Relaxed structures from a DFT study of these cases:
- a 2-atom Au cluster on Co(0001)
- a single Au adatom on Co(0001)
- a 3-atom Au cluster on Co(0001)
- a 4-atom Au cluster on Co(0001)

They can include metastable forms and reference structures, such as a clean host or a free molecule. Learned potentials proposed many of the starting structures, and made any amorphous part.

A slab (AuCo64, net moment 111.2 μB), relaxed in RPBE with the first 32 atoms held:
65
Lattice="10.0624 0 0 5.0312 8.7143 0 0 0 25.014" pbc="T T F"
Co 0 0 2.042
Co 2.516 0 2.042
Co 5.031 0 2.042
Co 7.547 0 2.042
Co 1.258 2.179 2.042
Co 3.773 2.179 2.042
Co 6.289 2.179 2.042
Co 8.804 2.179 2.042
Co 2.516 4.357 2.042
Co 5.031 4.357 2.042
Co 7.547 4.357 2.042
Co 10.062 4.357 2.042
Co 3.773 6.536 2.042
Co 6.289 6.536 2.042
Co 8.804 6.536 2.042
Co 11.32 6.536 2.042
Co 2.516 1.452 4.087
Co 5.031 1.452 4.087
Co 7.547 1.452 4.087
Co 10.062 1.452 4.087
Co 3.773 3.631 4.087
Co 6.289 3.631 4.087
Co 8.804 3.631 4.087
Co 11.32 3.631 4.087
Co 5.031 5.81 4.087
Co 7.547 5.81 4.087
Co 10.062 5.81 4.087
Co 12.578 5.81 4.087
Co 6.289 7.988 4.087
Co 8.804 7.988 4.087
Co 11.32 7.988 4.087
Co 13.836 7.988 4.087
Co 0 -0.001 6.171
Co 2.517 -0.001 6.168
Co 5.031 0.004 6.175
Co 7.545 -0.001 6.168
Co 1.259 2.179 6.17
Co 3.775 2.182 6.176
Co 6.288 2.182 6.176
Co 8.804 2.179 6.171
Co 2.519 4.357 6.176
Co 5.031 4.357 6.186
Co 7.544 4.357 6.176
Co 10.062 4.359 6.168
Co 3.775 6.533 6.177
Co 6.287 6.533 6.176
Co 8.802 6.534 6.175
Co 11.323 6.534 6.175
Co 2.512 1.45 8.129
Co 5.031 1.446 8.145
Co 7.55 1.45 8.129
Co 10.062 1.453 8.129
Co 8.809 3.629 8.129
Co 11.316 3.629 8.129
Co 7.552 5.813 8.145
Co 10.062 5.808 8.134
Co 12.572 5.813 8.145
Co 6.289 7.993 8.129
Co 8.803 7.989 8.134
Co 11.321 7.989 8.134
Co 13.835 7.993 8.129
Co 3.75 3.617 8.159
Co 6.312 3.617 8.159
Co 5.031 5.837 8.159
Au 5.032 4.357 10.291

A slab (AuCo64, net moment 111.2 μB), relaxed in RPBE with the first 32 atoms held:
65
Lattice="10.0624 0 0 5.0312 8.7143 0 0 0 25.014" pbc="T T F"
Co 0 0 2.042
Co 2.516 0 2.042
Co 5.031 0 2.042
Co 7.547 0 2.042
Co 1.258 2.179 2.042
Co 3.773 2.179 2.042
Co 6.289 2.179 2.042
Co 8.804 2.179 2.042
Co 2.516 4.357 2.042
Co 5.031 4.357 2.042
Co 7.547 4.357 2.042
Co 10.062 4.357 2.042
Co 3.773 6.536 2.042
Co 6.289 6.536 2.042
Co 8.804 6.536 2.042
Co 11.32 6.536 2.042
Co 2.516 1.452 4.087
Co 5.031 1.452 4.087
Co 7.547 1.452 4.087
Co 10.062 1.452 4.087
Co 3.773 3.631 4.087
Co 6.289 3.631 4.087
Co 8.804 3.631 4.087
Co 11.32 3.631 4.087
Co 5.031 5.81 4.087
Co 7.547 5.81 4.087
Co 10.062 5.81 4.087
Co 12.578 5.81 4.087
Co 6.289 7.988 4.087
Co 8.804 7.988 4.087
Co 11.32 7.988 4.087
Co 13.836 7.988 4.087
Co 0 0 6.169
Co 5.031 0 6.183
Co 1.258 2.179 6.169
Co 3.775 2.177 6.177
Co 6.287 2.177 6.177
Co 8.805 2.179 6.169
Co 5.031 4.357 6.175
Co 7.548 4.36 6.177
Co 10.063 4.362 6.171
Co 12.577 4.36 6.177
Co 6.292 6.535 6.177
Co 8.805 6.536 6.183
Co 11.32 6.536 6.183
Co 13.833 6.535 6.177
Co 7.551 8.712 6.171
Co 12.574 8.712 6.171
Co 2.512 1.456 8.13
Co 5.031 1.455 8.146
Co 7.549 1.456 8.13
Co 10.062 1.452 8.128
Co 3.774 3.631 8.132
Co 6.289 3.631 8.132
Co 8.803 3.627 8.13
Co 11.321 3.626 8.13
Co 5.031 5.809 8.132
Co 7.545 5.808 8.146
Co 12.58 5.808 8.147
Co 6.284 7.989 8.131
Co 13.84 7.989 8.13
Co 10.062 5.792 8.158
Co 8.789 7.997 8.158
Co 11.335 7.997 8.158
Au 10.062 7.262 10.31

A slab (AuCo64, net moment 117.1 μB), relaxed in r2SCAN+rVV10 with the first 32 atoms held:
65
Lattice="9.8556 0 0 4.9278 8.5352 0 0 0 24.5" pbc="T T F"
Co 0 0 2
Co 2.464 0 2
Co 4.928 0 2
Co 7.392 0 2
Co 1.232 2.134 2
Co 3.695 2.134 2
Co 6.16 2.134 2
Co 8.623 2.134 2
Co 2.464 4.268 2
Co 4.928 4.268 2
Co 7.392 4.268 2
Co 9.855 4.268 2
Co 3.695 6.402 2
Co 6.16 6.402 2
Co 8.623 6.402 2
Co 11.087 6.402 2
Co 2.464 1.422 4.003
Co 4.928 1.422 4.003
Co 7.392 1.422 4.003
Co 9.855 1.422 4.003
Co 3.695 3.556 4.003
Co 6.16 3.556 4.003
Co 8.623 3.556 4.003
Co 11.087 3.556 4.003
Co 4.928 5.691 4.003
Co 7.392 5.691 4.003
Co 9.855 5.691 4.003
Co 12.32 5.691 4.003
Co 6.16 7.824 4.003
Co 8.623 7.824 4.003
Co 11.087 7.824 4.003
Co 13.552 7.824 4.003
Co 4.928 0.003 6.074
Co 1.233 2.134 6.065
Co 3.698 2.135 6.072
Co 6.157 2.135 6.072
Co 8.623 2.134 6.065
Co 2.466 4.269 6.072
Co 4.928 4.268 6.085
Co 7.389 4.269 6.072
Co 9.856 4.27 6.063
Co 3.696 6.399 6.072
Co 6.16 6.399 6.072
Co 8.621 6.4 6.074
Co 11.09 6.4 6.074
Co 4.928 8.534 6.065
Co 7.394 8.534 6.063
Co 12.317 8.534 6.063
Co 2.461 1.421 7.986
Co 4.928 1.423 8.007
Co 7.394 1.421 7.986
Co 9.856 1.423 7.987
Co 3.664 3.538 8.019
Co 6.192 3.538 8.019
Co 8.627 3.555 7.986
Co 11.084 3.555 7.986
Co 4.928 5.727 8.019
Co 7.392 5.69 8.007
Co 9.856 5.687 7.994
Co 12.319 5.69 8.007
Co 6.16 7.827 7.986
Co 8.621 7.826 7.994
Co 11.091 7.826 7.994
Co 13.551 7.827 7.986
Au 4.928 4.267 10.078

A slab (Au2Co64, net moment 111.5 μB), relaxed in RPBE with the first 32 atoms held:
66
Lattice="10.0624 0 0 5.0312 8.7143 0 0 0 25.014" pbc="T T F"
Co 0 0 2.042
Co 2.516 0 2.042
Co 5.031 0 2.042
Co 7.547 0 2.042
Co 1.258 2.179 2.042
Co 3.773 2.179 2.042
Co 6.289 2.179 2.042
Co 8.804 2.179 2.042
Co 2.516 4.357 2.042
Co 5.031 4.357 2.042
Co 7.547 4.357 2.042
Co 10.062 4.357 2.042
Co 3.773 6.536 2.042
Co 6.289 6.536 2.042
Co 8.804 6.536 2.042
Co 11.32 6.536 2.042
Co 2.516 1.452 4.087
Co 5.031 1.452 4.087
Co 7.547 1.452 4.087
Co 10.062 1.452 4.087
Co 3.773 3.631 4.087
Co 6.289 3.631 4.087
Co 8.804 3.631 4.087
Co 11.32 3.631 4.087
Co 5.031 5.81 4.087
Co 7.547 5.81 4.087
Co 10.062 5.81 4.087
Co 12.578 5.81 4.087
Co 6.289 7.988 4.087
Co 8.804 7.988 4.087
Co 11.32 7.988 4.087
Co 13.836 7.988 4.087
Co 2.516 -0.001 6.166
Co 7.545 -0.001 6.181
Co 10.06 -0.001 6.173
Co 3.775 2.176 6.174
Co 6.289 2.174 6.175
Co 8.802 2.177 6.173
Co 11.314 2.175 6.172
Co 5.029 4.356 6.166
Co 7.546 4.359 6.174
Co 10.062 4.358 6.166
Co 12.576 4.36 6.174
Co 6.29 6.535 6.174
Co 8.804 6.536 6.18
Co 11.318 6.535 6.181
Co 13.832 6.538 6.175
Co 10.061 8.713 6.181
Co 2.511 1.454 8.128
Co 5.023 1.461 8.144
Co 10.062 1.452 8.149
Co 3.774 3.631 8.129
Co 6.288 3.635 8.125
Co 8.803 3.63 8.126
Co 11.319 3.627 8.128
Co 5.034 5.807 8.125
Co 7.548 5.811 8.149
Co 12.582 5.798 8.144
Co 6.287 7.987 8.126
Co 7.55 1.483 8.157
Co 10.057 5.786 8.151
Co 8.782 7.996 8.152
Co 11.312 7.983 8.158
Co 13.864 7.976 8.158
Au 7.556 0.005 10.313
Au 10.035 7.244 10.327

A slab (Au2Co64, net moment 111.6 μB), relaxed in RPBE with the first 32 atoms held:
66
Lattice="10.0624 0 0 5.0312 8.7143 0 0 0 25.014" pbc="T T F"
Co 0 0 2.042
Co 2.516 0 2.042
Co 5.031 0 2.042
Co 7.547 0 2.042
Co 1.258 2.179 2.042
Co 3.773 2.179 2.042
Co 6.289 2.179 2.042
Co 8.804 2.179 2.042
Co 2.516 4.357 2.042
Co 5.031 4.357 2.042
Co 7.547 4.357 2.042
Co 10.062 4.357 2.042
Co 3.773 6.536 2.042
Co 6.289 6.536 2.042
Co 8.804 6.536 2.042
Co 11.32 6.536 2.042
Co 2.516 1.452 4.087
Co 5.031 1.452 4.087
Co 7.547 1.452 4.087
Co 10.062 1.452 4.087
Co 3.773 3.631 4.087
Co 6.289 3.631 4.087
Co 8.804 3.631 4.087
Co 11.32 3.631 4.087
Co 5.031 5.81 4.087
Co 7.547 5.81 4.087
Co 10.062 5.81 4.087
Co 12.578 5.81 4.087
Co 6.289 7.988 4.087
Co 8.804 7.988 4.087
Co 11.32 7.988 4.087
Co 13.836 7.988 4.087
Co 0 0 6.169
Co 2.521 0.001 6.166
Co 5.035 0.001 6.176
Co 7.546 -0.001 6.172
Co 1.261 2.183 6.165
Co 3.781 2.183 6.171
Co 6.29 2.185 6.194
Co 8.805 2.181 6.167
Co 2.518 4.361 6.176
Co 5.037 4.355 6.194
Co 7.537 4.352 6.193
Co 10.061 4.36 6.172
Co 3.772 6.535 6.172
Co 6.292 6.535 6.167
Co 8.806 6.533 6.172
Co 11.327 6.54 6.191
Co 7.581 1.436 8.137
Co 2.512 1.45 8.119
Co 10.069 1.453 8.121
Co 8.812 3.632 8.137
Co 11.314 3.629 8.129
Co 5.034 5.848 8.137
Co 7.552 5.816 8.137
Co 10.063 5.81 8.138
Co 6.292 7.993 8.121
Co 8.8 7.984 8.129
Co 13.841 7.991 8.125
Co 5.006 1.423 8.152
Co 3.735 3.624 8.152
Co 6.297 3.635 8.223
Co 12.584 5.809 8.162
Co 11.323 7.993 8.162
Au 6.315 1.976 10.325
Au 4.87 4.481 10.326

A slab (Au2Co64, net moment 111.3 μB), relaxed in RPBE with the first 32 atoms held:
66
Lattice="10.0624 0 0 5.0312 8.7143 0 0 0 25.014" pbc="T T F"
Co 0 0 2.042
Co 2.516 0 2.042
Co 5.031 0 2.042
Co 7.547 0 2.042
Co 1.258 2.179 2.042
Co 3.773 2.179 2.042
Co 6.289 2.179 2.042
Co 8.804 2.179 2.042
Co 2.516 4.357 2.042
Co 5.031 4.357 2.042
Co 7.547 4.357 2.042
Co 10.062 4.357 2.042
Co 3.773 6.536 2.042
Co 6.289 6.536 2.042
Co 8.804 6.536 2.042
Co 11.32 6.536 2.042
Co 2.516 1.452 4.087
Co 5.031 1.452 4.087
Co 7.547 1.452 4.087
Co 10.062 1.452 4.087
Co 3.773 3.631 4.087
Co 6.289 3.631 4.087
Co 8.804 3.631 4.087
Co 11.32 3.631 4.087
Co 5.031 5.81 4.087
Co 7.547 5.81 4.087
Co 10.062 5.81 4.087
Co 12.578 5.81 4.087
Co 6.289 7.988 4.087
Co 8.804 7.988 4.087
Co 11.32 7.988 4.087
Co 13.836 7.988 4.087
Co 2.515 0 6.17
Co 7.548 0 6.171
Co 10.062 0.003 6.175
Co 3.773 2.179 6.167
Co 6.29 2.179 6.168
Co 8.807 2.18 6.174
Co 11.318 2.18 6.174
Co 5.031 4.358 6.17
Co 7.549 4.359 6.174
Co 10.063 4.357 6.188
Co 12.576 4.359 6.174
Co 6.291 6.535 6.175
Co 8.805 6.534 6.174
Co 11.32 6.534 6.174
Co 13.834 6.535 6.176
Co 10.063 8.713 6.168
Co 10.063 1.448 8.143
Co 2.518 1.451 8.126
Co 5.031 1.453 8.127
Co 7.544 1.45 8.126
Co 3.776 3.63 8.126
Co 6.286 3.63 8.126
Co 5.031 5.808 8.133
Co 7.543 5.812 8.143
Co 12.581 5.811 8.143
Co 6.29 7.989 8.133
Co 8.804 7.992 8.126
Co 11.321 7.992 8.126
Co 13.834 7.989 8.133
Co 8.78 3.617 8.156
Co 11.344 3.617 8.157
Co 10.062 5.838 8.156
Au 10.055 4.359 10.285
Au 10.079 4.36 12.858

A slab (Au2Co64, net moment 111.2 μB), relaxed in RPBE with the first 32 atoms held:
66
Lattice="10.0624 0 0 5.0312 8.7143 0 0 0 25.014" pbc="T T F"
Co 0 0 2.042
Co 2.516 0 2.042
Co 5.031 0 2.042
Co 7.547 0 2.042
Co 1.258 2.179 2.042
Co 3.773 2.179 2.042
Co 6.289 2.179 2.042
Co 8.804 2.179 2.042
Co 2.516 4.357 2.042
Co 5.031 4.357 2.042
Co 7.547 4.357 2.042
Co 10.062 4.357 2.042
Co 3.773 6.536 2.042
Co 6.289 6.536 2.042
Co 8.804 6.536 2.042
Co 11.32 6.536 2.042
Co 2.516 1.452 4.087
Co 5.031 1.452 4.087
Co 7.547 1.452 4.087
Co 10.062 1.452 4.087
Co 3.773 3.631 4.087
Co 6.289 3.631 4.087
Co 8.804 3.631 4.087
Co 11.32 3.631 4.087
Co 5.031 5.81 4.087
Co 7.547 5.81 4.087
Co 10.062 5.81 4.087
Co 12.578 5.81 4.087
Co 6.289 7.988 4.087
Co 8.804 7.988 4.087
Co 11.32 7.988 4.087
Co 13.836 7.988 4.087
Co 2.516 0 6.17
Co 5.031 0.003 6.169
Co 7.547 0.001 6.162
Co 10.063 0.003 6.169
Co 3.776 2.177 6.169
Co 6.291 2.18 6.181
Co 8.803 2.18 6.181
Co 11.318 2.177 6.169
Co 2.516 4.357 6.164
Co 5.032 4.357 6.162
Co 7.547 4.355 6.18
Co 10.062 4.357 6.161
Co 3.775 6.537 6.166
Co 6.292 6.535 6.169
Co 8.803 6.535 6.169
Co 11.32 6.536 6.164
Co 2.516 1.454 8.13
Co 5.029 1.451 8.142
Co 10.065 1.452 8.144
Co 3.772 3.632 8.125
Co 11.322 3.633 8.124
Co 5.029 5.81 8.126
Co 7.548 5.811 8.143
Co 10.065 5.81 8.124
Co 12.579 5.81 8.128
Co 6.288 7.987 8.13
Co 8.806 7.988 8.13
Co 11.32 7.986 8.125
Co 13.835 7.986 8.126
Co 7.546 1.438 8.16
Co 6.276 3.638 8.159
Co 8.818 3.639 8.16
Au 7.543 2.902 10.313
Au 7.456 2.816 12.881

A slab (Au2Co64, net moment 117.4 μB), relaxed in r2SCAN+rVV10 with the first 32 atoms held:
66
Lattice="9.8556 0 0 4.9278 8.5352 0 0 0 24.5" pbc="T T F"
Co 0 0 2
Co 2.464 0 2
Co 4.928 0 2
Co 7.392 0 2
Co 1.232 2.134 2
Co 3.695 2.134 2
Co 6.16 2.134 2
Co 8.623 2.134 2
Co 2.464 4.268 2
Co 4.928 4.268 2
Co 7.392 4.268 2
Co 9.855 4.268 2
Co 3.695 6.402 2
Co 6.16 6.402 2
Co 8.623 6.402 2
Co 11.087 6.402 2
Co 2.464 1.422 4.003
Co 4.928 1.422 4.003
Co 7.392 1.422 4.003
Co 9.855 1.422 4.003
Co 3.695 3.556 4.003
Co 6.16 3.556 4.003
Co 8.623 3.556 4.003
Co 11.087 3.556 4.003
Co 4.928 5.691 4.003
Co 7.392 5.691 4.003
Co 9.855 5.691 4.003
Co 12.32 5.691 4.003
Co 6.16 7.824 4.003
Co 8.623 7.824 4.003
Co 11.087 7.824 4.003
Co 13.552 7.824 4.003
Co 2.461 0.002 6.059
Co 4.926 0.003 6.076
Co 7.395 0.002 6.077
Co 9.854 0.001 6.072
Co 3.695 2.132 6.072
Co 6.158 2.128 6.07
Co 8.624 2.132 6.072
Co 11.081 2.13 6.072
Co 4.926 4.266 6.061
Co 7.392 4.27 6.07
Co 9.855 4.264 6.059
Co 12.317 4.268 6.072
Co 6.162 6.401 6.07
Co 8.62 6.399 6.077
Co 11.09 6.399 6.077
Co 13.546 6.403 6.07
Co 2.46 1.419 7.989
Co 4.923 1.431 8.009
Co 9.848 1.419 8.015
Co 7.39 1.457 8.019
Co 3.698 3.558 7.989
Co 6.159 3.558 7.982
Co 8.623 3.557 7.986
Co 11.082 3.555 7.989
Co 4.929 5.689 7.982
Co 7.394 5.691 8.018
Co 9.852 5.669 8.006
Co 12.324 5.683 8.009
Co 6.16 7.823 7.986
Co 8.603 7.832 8.006
Co 11.065 7.811 8.012
Co 13.581 7.806 8.019
Au 9.84 7.104 10.126
Au 12.309 8.529 10.104

A slab (Au2Co64, net moment 117 μB), relaxed in r2SCAN+rVV10 with the first 32 atoms held:
66
Lattice="9.8556 0 0 4.9278 8.5352 0 0 0 24.5" pbc="T T F"
Co 0 0 2
Co 2.464 0 2
Co 4.928 0 2
Co 7.392 0 2
Co 1.232 2.134 2
Co 3.695 2.134 2
Co 6.16 2.134 2
Co 8.623 2.134 2
Co 2.464 4.268 2
Co 4.928 4.268 2
Co 7.392 4.268 2
Co 9.855 4.268 2
Co 3.695 6.402 2
Co 6.16 6.402 2
Co 8.623 6.402 2
Co 11.087 6.402 2
Co 2.464 1.422 4.003
Co 4.928 1.422 4.003
Co 7.392 1.422 4.003
Co 9.855 1.422 4.003
Co 3.695 3.556 4.003
Co 6.16 3.556 4.003
Co 8.623 3.556 4.003
Co 11.087 3.556 4.003
Co 4.928 5.691 4.003
Co 7.392 5.691 4.003
Co 9.855 5.691 4.003
Co 12.32 5.691 4.003
Co 6.16 7.824 4.003
Co 8.623 7.824 4.003
Co 11.087 7.824 4.003
Co 13.552 7.824 4.003
Co 2.463 -0.001 6.064
Co 7.393 -0.001 6.064
Co 9.856 0.002 6.071
Co 3.695 2.134 6.062
Co 6.161 2.134 6.062
Co 8.627 2.134 6.069
Co 11.085 2.134 6.069
Co 4.928 4.269 6.064
Co 7.393 4.27 6.069
Co 9.856 4.268 6.08
Co 12.319 4.27 6.069
Co 6.162 6.401 6.071
Co 8.622 6.399 6.069
Co 11.089 6.399 6.069
Co 13.55 6.401 6.071
Co 9.856 8.534 6.062
Co 2.468 1.419 7.983
Co 4.928 1.423 7.984
Co 7.388 1.42 7.983
Co 9.856 1.421 8.005
Co 8.591 3.538 8.009
Co 11.12 3.537 8.008
Co 3.7 3.555 7.983
Co 6.155 3.555 7.983
Co 4.928 5.688 7.992
Co 7.391 5.691 8.005
Co 9.856 5.728 8.009
Co 12.321 5.691 8.005
Co 6.162 7.825 7.992
Co 8.623 7.829 7.983
Co 11.088 7.829 7.983
Co 13.549 7.825 7.992
Au 9.859 4.267 10.057
Au 9.875 4.274 12.564

A slab (Au3Co64, net moment 111.8 μB), relaxed in RPBE with the first 32 atoms held:
67
Lattice="10.0624 0 0 5.0312 8.7143 0 0 0 25.014" pbc="T T F"
Co 0 0 2.042
Co 2.516 0 2.042
Co 5.031 0 2.042
Co 7.547 0 2.042
Co 1.258 2.179 2.042
Co 3.773 2.179 2.042
Co 6.289 2.179 2.042
Co 8.804 2.179 2.042
Co 2.516 4.357 2.042
Co 5.031 4.357 2.042
Co 7.547 4.357 2.042
Co 10.062 4.357 2.042
Co 3.773 6.536 2.042
Co 6.289 6.536 2.042
Co 8.804 6.536 2.042
Co 11.32 6.536 2.042
Co 2.516 1.452 4.087
Co 5.031 1.452 4.087
Co 7.547 1.452 4.087
Co 10.062 1.452 4.087
Co 3.773 3.631 4.087
Co 6.289 3.631 4.087
Co 8.804 3.631 4.087
Co 11.32 3.631 4.087
Co 5.031 5.81 4.087
Co 7.547 5.81 4.087
Co 10.062 5.81 4.087
Co 12.578 5.81 4.087
Co 6.289 7.988 4.087
Co 8.804 7.988 4.087
Co 11.32 7.988 4.087
Co 13.836 7.988 4.087
Co 2.514 0.003 6.168
Co 7.54 0 6.181
Co 1.257 2.175 6.168
Co 3.772 2.178 6.175
Co 6.288 2.176 6.17
Co 8.798 2.184 6.18
Co 5.027 4.358 6.172
Co 7.542 4.362 6.192
Co 10.053 4.354 6.168
Co 12.576 4.357 6.162
Co 3.777 6.535 6.169
Co 6.295 6.531 6.183
Co 8.802 6.535 6.179
Co 11.319 6.536 6.165
Co 10.062 8.713 6.164
Co 15.09 8.713 6.166
Co 5.027 1.432 8.14
Co 7.546 1.443 8.148
Co 2.517 1.459 8.148
Co 10.063 1.452 8.127
Co 3.75 3.638 8.147
Co 6.271 3.616 8.14
Co 11.317 3.626 8.118
Co 5.029 5.816 8.137
Co 10.103 5.794 8.135
Co 12.585 5.807 8.124
Co 6.281 8.003 8.129
Co 8.801 8.017 8.133
Co 13.835 7.987 8.132
Co 8.813 3.615 8.178
Co 7.552 5.841 8.198
Co 11.312 7.978 8.154
Au 5.005 2.858 10.327
Au 9.033 6.625 10.322
Au 7.4 4.347 10.395

A slab (Au3Co64, net moment 111.9 μB), relaxed in RPBE with the first 32 atoms held:
67
Lattice="10.0624 0 0 5.0312 8.7143 0 0 0 25.014" pbc="T T F"
Co 0 0 2.042
Co 2.516 0 2.042
Co 5.031 0 2.042
Co 7.547 0 2.042
Co 1.258 2.179 2.042
Co 3.773 2.179 2.042
Co 6.289 2.179 2.042
Co 8.804 2.179 2.042
Co 2.516 4.357 2.042
Co 5.031 4.357 2.042
Co 7.547 4.357 2.042
Co 10.062 4.357 2.042
Co 3.773 6.536 2.042
Co 6.289 6.536 2.042
Co 8.804 6.536 2.042
Co 11.32 6.536 2.042
Co 2.516 1.452 4.087
Co 5.031 1.452 4.087
Co 7.547 1.452 4.087
Co 10.062 1.452 4.087
Co 3.773 3.631 4.087
Co 6.289 3.631 4.087
Co 8.804 3.631 4.087
Co 11.32 3.631 4.087
Co 5.031 5.81 4.087
Co 7.547 5.81 4.087
Co 10.062 5.81 4.087
Co 12.578 5.81 4.087
Co 6.289 7.988 4.087
Co 8.804 7.988 4.087
Co 11.32 7.988 4.087
Co 13.836 7.988 4.087
Co 2.513 0.001 6.159
Co 3.772 2.181 6.159
Co 6.29 2.181 6.18
Co 8.799 2.184 6.169
Co 11.316 2.181 6.158
Co 5.04 4.352 6.185
Co 7.539 4.362 6.212
Co 10.055 4.36 6.169
Co 12.578 4.362 6.165
Co 3.777 6.534 6.169
Co 6.298 6.531 6.185
Co 8.803 6.534 6.181
Co 11.319 6.545 6.186
Co 10.068 8.712 6.171
Co 12.569 8.711 6.186
Co 15.089 8.712 6.166
Co 4.993 1.443 8.122
Co 7.575 1.425 8.145
Co 2.506 1.458 8.113
Co 10.066 1.451 8.118
Co 3.76 3.634 8.127
Co 11.323 3.628 8.118
Co 5.033 5.808 8.134
Co 10.101 5.798 8.145
Co 12.588 5.81 8.132
Co 6.28 7.998 8.127
Co 8.794 8.025 8.122
Co 13.84 7.978 8.132
Co 6.268 3.61 8.201
Co 8.829 3.616 8.164
Co 7.554 5.838 8.201
Co 11.304 7.997 8.206
Au 6.275 1.884 10.326
Au 9.052 6.693 10.326
Au 7.574 4.341 10.414

A slab (Au3Co64, net moment 111.3 μB), relaxed in RPBE with the first 32 atoms held:
67
Lattice="10.0624 0 0 5.0312 8.7143 0 0 0 25.014" pbc="T T F"
Co 0 0 2.042
Co 2.516 0 2.042
Co 5.031 0 2.042
Co 7.547 0 2.042
Co 1.258 2.179 2.042
Co 3.773 2.179 2.042
Co 6.289 2.179 2.042
Co 8.804 2.179 2.042
Co 2.516 4.357 2.042
Co 5.031 4.357 2.042
Co 7.547 4.357 2.042
Co 10.062 4.357 2.042
Co 3.773 6.536 2.042
Co 6.289 6.536 2.042
Co 8.804 6.536 2.042
Co 11.32 6.536 2.042
Co 2.516 1.452 4.087
Co 5.031 1.452 4.087
Co 7.547 1.452 4.087
Co 10.062 1.452 4.087
Co 3.773 3.631 4.087
Co 6.289 3.631 4.087
Co 8.804 3.631 4.087
Co 11.32 3.631 4.087
Co 5.031 5.81 4.087
Co 7.547 5.81 4.087
Co 10.062 5.81 4.087
Co 12.578 5.81 4.087
Co 6.289 7.988 4.087
Co 8.804 7.988 4.087
Co 11.32 7.988 4.087
Co 13.836 7.988 4.087
Co -0.001 0 6.172
Co 2.514 0 6.163
Co 7.547 0 6.178
Co 3.775 2.177 6.171
Co 6.289 2.175 6.17
Co 8.804 2.178 6.173
Co 11.314 2.175 6.173
Co 5.03 4.356 6.168
Co 7.546 4.361 6.174
Co 10.061 4.354 6.161
Co 12.577 4.359 6.171
Co 6.292 6.534 6.174
Co 8.804 6.536 6.177
Co 11.317 6.534 6.175
Co 13.833 6.537 6.169
Co 10.059 8.713 6.177
Co 2.513 1.45 8.128
Co 5.027 1.461 8.139
Co 3.774 3.632 8.129
Co 6.291 3.633 8.126
Co 8.804 3.631 8.128
Co 11.317 3.631 8.128
Co 5.033 5.81 8.127
Co 10.055 5.79 8.145
Co 12.583 5.802 8.139
Co 6.288 7.989 8.129
Co 7.557 1.478 8.159
Co 10.059 1.452 8.156
Co 7.554 5.815 8.162
Co 8.787 7.99 8.151
Co 11.308 7.981 8.15
Co 13.866 7.982 8.155
Au 7.574 0.002 10.314
Au 10.007 7.207 10.334
Au 11.314 7.979 12.56

A slab (Au3Co64, net moment 111.4 μB), relaxed in RPBE with the first 32 atoms held:
67
Lattice="10.0624 0 0 5.0312 8.7143 0 0 0 25.014" pbc="T T F"
Co 0 0 2.042
Co 2.516 0 2.042
Co 5.031 0 2.042
Co 7.547 0 2.042
Co 1.258 2.179 2.042
Co 3.773 2.179 2.042
Co 6.289 2.179 2.042
Co 8.804 2.179 2.042
Co 2.516 4.357 2.042
Co 5.031 4.357 2.042
Co 7.547 4.357 2.042
Co 10.062 4.357 2.042
Co 3.773 6.536 2.042
Co 6.289 6.536 2.042
Co 8.804 6.536 2.042
Co 11.32 6.536 2.042
Co 2.516 1.452 4.087
Co 5.031 1.452 4.087
Co 7.547 1.452 4.087
Co 10.062 1.452 4.087
Co 3.773 3.631 4.087
Co 6.289 3.631 4.087
Co 8.804 3.631 4.087
Co 11.32 3.631 4.087
Co 5.031 5.81 4.087
Co 7.547 5.81 4.087
Co 10.062 5.81 4.087
Co 12.578 5.81 4.087
Co 6.289 7.988 4.087
Co 8.804 7.988 4.087
Co 11.32 7.988 4.087
Co 13.836 7.988 4.087
Co 5.028 0 6.164
Co 7.55 0 6.169
Co 10.058 0.001 6.178
Co 1.256 2.175 6.166
Co 3.773 2.178 6.158
Co 6.291 2.183 6.171
Co 8.806 2.186 6.186
Co 2.518 4.356 6.164
Co 5.035 4.364 6.185
Co 7.551 4.354 6.189
Co 10.059 4.354 6.187
Co 3.778 6.532 6.187
Co 6.283 6.528 6.183
Co 8.797 6.533 6.17
Co 11.314 6.535 6.155
Co 7.542 8.709 6.167
Co 2.521 1.442 8.116
Co 10.064 1.448 8.143
Co 5.033 1.451 8.124
Co 7.55 1.459 8.132
Co 3.792 3.615 8.133
Co 6.297 3.631 8.148
Co 11.354 3.608 8.124
Co 10.045 5.838 8.141
Co 12.558 5.834 8.123
Co 6.285 7.982 8.135
Co 8.802 7.991 8.124
Co 11.316 7.998 8.116
Co 13.834 7.993 8.148
Co 8.802 3.636 8.205
Co 5.02 5.798 8.216
Co 7.534 5.814 8.151
Au 10.274 4.403 10.3
Au 3.531 5.013 10.319
Au 11.923 4.697 12.402
